Relaxed structures: CsLiCoF4

Hydrostatic pressure was applied to CsLiCoF4. The atoms and the lattice relaxed at each pressure.

CsLiCoF4 (P4/mmm), spin-polarized, unstable to distortion according to a learned potential, relaxed in r2SCAN:
{"group": "P4/mmm", "cell": {"a": 4.032, "c": 6.908}, "sites": [["Co", "1a", 0, 0, 0], ["Cs", "1d", 0.5, 0.5, 0.5], ["F", "2f", 0, 0.5, 0], ["F", "2g", 0, 0, 0.2819], ["Li", "1c", 0.5, 0.5, 0]]}

CsLiCoF4 (P4/mmm), at 1.5 GPa, spin-polarized, relaxed in r2SCAN:
{"group": "P4/mmm", "cell": {"a": 4.002, "c": 6.759}, "sites": [["Co", "1a", 0, 0, 0], ["Cs", "1d", 0.5, 0.5, 0.5], ["F", "2f", 0, 0.5, 0], ["F", "2g", 0, 0, 0.2869], ["Li", "1c", 0.5, 0.5, 0]]}

CsLiCoF4 (P4/mmm), at 1.5 GPa, spin-polarized, relaxed in PBE:
{"group": "P4/mmm", "cell": {"a": 4.056, "c": 6.92}, "sites": [["Co", "1a", 0, 0, 0], ["Cs", "1d", 0.5, 0.5, 0.5], ["F", "2f", 0, 0.5, 0], ["F", "2g", 0, 0, 0.2834], ["Li", "1c", 0.5, 0.5, 0]]}

CsLiCoF4 (P4/mmm), at 3 GPa, spin-polarized, relaxed in r2SCAN:
{"group": "P4/mmm", "cell": {"a": 3.976, "c": 6.639}, "sites": [["Co", "1a", 0, 0, 0], ["Cs", "1d", 0.5, 0.5, 0.5], ["F", "2f", 0, 0.5, 0], ["F", "2g", 0, 0, 0.2909], ["Li", "1c", 0.5, 0.5, 0]]}

CsLiCoF4 (P4/mmm), at 3 GPa, spin-polarized, relaxed in PBE:
{"group": "P4/mmm", "cell": {"a": 4.025, "c": 6.778}, "sites": [["Co", "1a", 0, 0, 0], ["Cs", "1d", 0.5, 0.5, 0.5], ["F", "2f", 0, 0.5, 0], ["F", "2g", 0, 0, 0.2881], ["Li", "1c", 0.5, 0.5, 0]]}

CsLiCoF4 (P4/mmm), at 4.5 GPa, spin-polarized, relaxed in PBE (doubtful):
{"group": "P4/mmm", "cell": {"a": 3.998, "c": 6.663}, "sites": [["Co", "1a", 0, 0, 0], ["Cs", "1d", 0.5, 0.5, 0.5], ["F", "2f", 0, 0.5, 0], ["F", "2g", 0, 0, 0.2918], ["Li", "1c", 0.5, 0.5, 0]]}
